Relaxed surfaces of PdCaNa8 (Cmcm)

Miller indices refer to the conventional cell with roughly a = 4.0 Å, b = 78.1 Å, c = 4.5 Å. A slab's termination, or an adsorbate's site, needn't be the most stable one. Unless it was free, the lattice is the bulk crystal's, which may come from another functional.

A (1 21 0) slab (8 Ca, 64 Na and 8 Pd atoms), relaxed in r2SCAN:
80
Lattice="4.3037 0 0 0 55.4107 0 0 0 24.9162" pbc="T T F"
Na 1.076 14.634 7.626
Na 3.228 17.601 7.81
Na 1.076 8.708 7.927
Na 3.228 11.687 7.864
Na 1.076 2.768 8.002
Na 3.228 5.733 7.961
Na 3.228 55.216 8.022
Na 1.076 46.329 8.126
Na 3.228 49.29 8.098
Na 1.076 52.255 8.051
Pd 1.076 25.412 8.213
Na 3.228 31.465 8.249
Na 3.228 37.42 8.217
Na 1.076 40.396 8.184
Na 3.228 43.363 8.161
Na 1.076 20.542 8.286
Ca 1.076 28.181 8.309
Na 1.076 34.458 8.26
Ca 3.228 23.629 8.802
Pd 3.228 26.646 9.35
Na 3.228 14.629 10.521
Pd 1.076 22.568 10.486
Na 3.228 8.721 10.822
Na 1.076 11.673 10.767
Na 1.076 17.624 10.752
Na 3.228 2.798 10.895
Na 1.076 5.754 10.865
Na 3.228 52.287 10.948
Na 1.076 55.246 10.919
Na 3.228 46.37 11.022
Na 1.076 49.325 10.989
Ca 1.076 25.588 11.099
Na 1.076 37.506 11.106
Na 3.228 40.452 11.079
Na 1.076 43.413 11.054
Na 1.076 31.638 11.165
Na 3.228 34.57 11.153
Ca 3.228 20.689 11.331
Na 3.228 28.713 11.396
Pd 3.228 23.686 11.856
Pd 1.076 19.598 13.06
Na 1.076 14.571 13.52
Ca 1.076 22.594 13.585
Na 1.076 2.831 13.838
Na 3.228 5.778 13.81
Na 1.076 8.714 13.763
Na 3.228 11.646 13.751
Ca 3.228 17.696 13.818
Na 3.228 49.37 13.927
Na 1.076 52.325 13.894
Na 3.228 55.282 13.862
Na 1.076 40.486 14.022
Na 3.228 43.449 13.997
Na 1.076 46.407 13.968
Na 3.228 31.611 14.149
Na 1.076 34.562 14.094
Na 3.228 37.53 14.051
Na 3.228 25.66 14.164
Pd 3.228 20.716 14.43
Na 1.076 28.654 14.395
Pd 1.076 16.638 15.566
Ca 1.076 19.655 16.115
Ca 3.228 15.103 16.607
Na 3.228 22.741 16.63
Na 3.228 2.888 16.732
Na 1.076 5.863 16.699
Na 3.228 8.826 16.656
Na 1.076 11.819 16.668
Pd 3.228 17.872 16.703
Na 1.076 49.404 16.818
Na 3.228 52.365 16.79
Na 1.076 55.332 16.756
Na 3.228 40.516 16.915
Na 1.076 43.479 16.895
Na 3.228 46.439 16.865
Na 3.228 34.576 16.989
Na 1.076 37.551 16.955
Na 1.076 25.683 17.106
Na 1.076 31.597 17.052
Na 3.228 28.65 17.29
